Relaxed crystal structures

Pt2Se3 (R-3m), relaxed in vdW-DF-cx:
{"group": "R-3m", "cell": {"a": 3.76, "c": 48.242}, "sites": [["Pt", "6c", 0, 0, 0.0506], ["Pt", "6c", 0, 0, 0.1504], ["Se", "6c", 0, 0, 0.2557], ["Se", "6c", 0, 0, 0.3575], ["Se", "6c", 0, 0, 0.4601]]}

Sb2Te (P-3m1), relaxed in vdW-DF-cx:
{"group": "P-3m1", "cell": {"a": 4.315, "c": 17.332}, "sites": [["Sb", "2c", 0, 0, 0.3463], ["Sb", "2d", "1/3", "2/3", 0.112], ["Sb", "2d", "1/3", "2/3", 0.4354], ["Te", "1a", 0, 0, 0], ["Te", "2d", "1/3", "2/3", 0.7893]]}

Sr3Ir (Cmcm), relaxed in vdW-DF-cx:
{"group": "Cmcm", "cell": {"a": 4.257, "b": 13.374, "c": 9.706}, "sites": [["Sr", "4c", 0, 0.0848, 0.25], ["Sr", "8f", 0, 0.3467, 0.0695], ["Ir", "4c", 0, 0.742, 0.25]]}

Sr3Ir (Pnma), relaxed in vdW-DF-cx:
{"group": "Pnma", "cell": {"a": 8.016, "b": 9.866, "c": 6.814}, "sites": [["Sr", "4c", 0.0436, 0.25, 0.1425], ["Sr", "8d", 0.1671, 0.0681, 0.6626], ["Ir", "4c", 0.3779, 0.25, 0.9562]]}
